Relaxed structures: Pm-3m YbHg(100) on Im-3m W(100)

4 cells of YbHg(100) on 5 of W(100), with [001] along [02-1]; the film is strained by −2.9% and −2.9% in the plane and +4.2% along its normal. The learned potential PET-MAD placed the film on the substrate, for up to three pairs of terminations. DFT then relaxed up to 6 Å on each side of the interface, with the rest of the substrate held and the rest of the film rigid, and the same atoms of each slab alone.

The interface (16 Hg, 40 W and 16 Yb atoms), relaxed in r2SCAN+rVV10:
72
Lattice="3.1589 6.3177 0 -6.3177 3.1589 0 0 0 40.32" pbc="T T F"
W -1.573 1.579 6.766
W -4.732 4.738 6.766
W -1.573 4.738 6.766
W 1.586 4.738 6.766
W -1.573 7.897 6.766
W -6.315 3.159 8.161
W -3.156 3.159 8.161
W 0.002 3.159 8.161
W -3.156 6.318 8.161
W 0.002 6.318 8.161
W -1.579 1.58 9.812
W -4.738 4.738 9.812
W -1.579 4.738 9.812
W 1.58 4.738 9.812
W -1.579 7.897 9.812
W 0 0 11.355
W -3.159 3.159 11.355
W 0 3.159 11.355
W -3.159 6.318 11.355
W 0 6.318 11.355
W -1.579 1.58 12.952
W -4.743 4.747 12.952
W -1.587 4.732 12.953
W 1.588 4.745 12.953
W -1.574 7.889 12.952
W 0.001 0.021 14.541
W -3.159 3.138 14.54
W -0.021 3.16 14.54
W -3.158 6.318 14.473
W 0.022 6.317 14.54
W 1.608 4.721 16.109
W -4.719 4.768 16.104
W -1.607 4.756 16.107
W -1.598 7.87 16.105
W -1.579 1.579 16.184
W -3.158 6.317 17.546
W -3.372 3.066 17.683
W -6.1 3.257 17.683
W -0.087 3.368 17.676
W 0.085 6.108 17.675
Hg -1.992 4.537 19.585
Hg 1.994 4.941 19.579
Hg -4.942 5.157 19.592
Hg -1.374 7.485 19.589
Yb -1.579 1.58 20.44
Yb -4.732 3.162 21.682
Yb 0.004 4.739 21.679
Yb -3.154 6.321 21.822
Hg 0.634 2.308 23.445
Hg -2.3 3.791 23.447
Hg 2.31 5.692 23.446
Hg -0.62 7.174 23.443
Yb -1.574 1.582 25.378
Yb -4.733 3.161 25.378
Yb 0.006 4.741 25.378
Yb -3.153 6.32 25.378
Hg 0.795 2.371 27.272
Hg -2.363 3.951 27.272
Hg 2.375 5.53 27.272
Hg -0.784 7.11 27.272
Yb -1.572 1.581 29.265
Yb -4.731 3.161 29.265
Yb 0.007 4.74 29.265
Yb -3.152 6.319 29.265
Hg 0.797 2.371 31.296
Hg -2.362 3.951 31.296
Hg 2.377 5.53 31.296
Hg -0.782 7.11 31.296
Yb -1.572 1.581 33.201
Yb -4.73 3.16 33.201
Yb 0.008 4.739 33.201
Yb -3.151 6.319 33.201

The strained slab of Pm-3m YbHg(100) alone (16 Hg and 16 Yb atoms), relaxed in r2SCAN+rVV10:
32
Lattice="3.1589 6.3177 0 -6.3177 3.1589 0 0 0 26.88" pbc="T T F"
Hg 0.812 2.376 6.794
Hg -2.347 3.955 6.794
Hg 2.391 5.535 6.794
Hg -0.768 7.114 6.794
Yb -1.558 1.587 8.691
Yb -4.717 3.167 8.691
Yb 0.021 4.746 8.691
Yb -3.137 6.325 8.691
Hg 0.811 2.377 10.563
Hg -2.348 3.957 10.563
Hg 2.39 5.536 10.563
Hg -0.768 7.116 10.563
Yb -1.559 1.588 12.487
Yb -4.717 3.167 12.487
Yb 0.021 4.747 12.487
Yb -3.138 6.326 12.487
Hg 0.811 2.377 14.381
Hg -2.348 3.957 14.381
Hg 2.39 5.536 14.381
Hg -0.769 7.116 14.381
Yb -1.557 1.587 16.374
Yb -4.716 3.167 16.374
Yb 0.022 4.746 16.374
Yb -3.137 6.326 16.374
Hg 0.812 2.377 18.405
Hg -2.346 3.957 18.405
Hg 2.392 5.536 18.405
Hg -0.767 7.116 18.405
Yb -1.556 1.587 20.31
Yb -4.715 3.166 20.31
Yb 0.023 4.745 20.31
Yb -3.136 6.325 20.31

The interface (16 Hg, 40 W and 16 Yb atoms), relaxed in r2SCAN+rVV10:
72
Lattice="3.1589 6.3177 0 -6.3177 3.1589 0 0 0 40.96" pbc="T T F"
W -1.573 1.579 6.763
W -4.732 4.738 6.763
W -1.573 4.738 6.763
W 1.586 4.738 6.763
W -1.573 7.897 6.763
W -6.315 3.159 8.158
W -3.156 3.159 8.158
W 0.002 3.159 8.158
W -3.156 6.318 8.158
W 0.002 6.318 8.158
W -1.579 1.58 9.809
W -4.738 4.738 9.809
W -1.579 4.738 9.809
W 1.58 4.738 9.809
W -1.579 7.897 9.809
W 0 0 11.352
W -3.159 3.159 11.352
W 0 3.159 11.352
W -3.159 6.318 11.352
W 0 6.318 11.352
W 1.584 4.736 12.949
W -1.58 7.899 12.94
W -1.583 1.583 12.951
W -4.74 4.734 12.954
W -1.575 4.742 12.954
W -3.162 3.162 14.517
W 0 3.158 14.512
W -3.156 6.313 14.521
W 0.005 6.317 14.521
W 3.152 6.318 14.515
W -1.581 1.602 16.149
W -4.762 4.735 16.147
W -1.554 4.735 16.148
W 1.58 4.714 16.142
W -1.582 7.9 16.069
W -3.222 3.19 17.604
W 3.111 6.243 17.598
W -3.066 6.28 17.61
W 0.012 6.402 17.615
W 0.009 3.164 17.668
Yb -1.876 1.728 19.726
Yb -4.877 4.418 19.71
Yb 1.895 4.591 19.727
Yb -1.425 5.043 19.737
Hg -1.578 7.892 21.568
Hg 0.011 3.152 21.785
Hg -3.175 4.742 22.138
Hg 1.554 6.31 22.14
Yb -2.393 2.369 23.804
Yb -5.544 3.928 23.801
Yb -0.804 5.534 23.81
Yb -3.947 7.103 23.811
Hg -0.013 3.153 25.675
Hg -3.172 4.733 25.675
Hg 1.566 6.312 25.675
Hg -1.593 7.892 25.675
Yb -2.383 2.364 27.569
Yb -5.541 3.943 27.569
Yb -0.803 5.522 27.569
Yb -3.962 7.102 27.569
Hg -0.011 3.155 29.569
Hg -3.17 4.735 29.569
Hg 1.568 6.314 29.569
Hg -1.591 7.894 29.569
Yb -2.381 2.362 31.522
Yb -5.54 3.941 31.522
Yb -0.801 5.521 31.522
Yb -3.96 7.1 31.522
Hg -0.009 3.147 33.482
Hg -3.168 4.726 33.482
Hg 1.57 6.306 33.482
Hg -1.589 7.885 33.482

The strained slab of Pm-3m YbHg(100) alone (16 Hg and 16 Yb atoms), relaxed in r2SCAN+rVV10:
32
Lattice="3.1589 6.3177 0 -6.3177 3.1589 0 0 0 26.88" pbc="T T F"
Yb -2.367 2.478 6.926
Yb -5.526 4.057 6.924
Yb -0.788 5.636 6.927
Yb -3.947 7.216 6.926
Hg 0.002 3.266 8.706
Hg -3.158 4.846 8.706
Hg 1.582 6.427 8.705
Hg -1.578 8.007 8.707
Yb -2.367 2.477 10.634
Yb -5.527 4.057 10.634
Yb -0.788 5.636 10.633
Yb -3.947 7.216 10.633
Hg 0.002 3.267 12.512
Hg -3.157 4.846 12.512
Hg 1.581 6.426 12.512
Hg -1.578 8.005 12.512
Yb -2.368 2.477 14.407
Yb -5.526 4.057 14.407
Yb -0.788 5.636 14.407
Yb -3.947 7.215 14.407
Hg 0.004 3.269 16.407
Hg -3.155 4.848 16.407
Hg 1.583 6.428 16.407
Hg -1.576 8.007 16.407
Yb -2.366 2.475 18.359
Yb -5.525 4.055 18.359
Yb -0.786 5.634 18.359
Yb -3.945 7.214 18.359
Hg 0.006 3.26 20.32
Hg -3.153 4.84 20.32
Hg 1.585 6.419 20.32
Hg -1.574 7.999 20.32
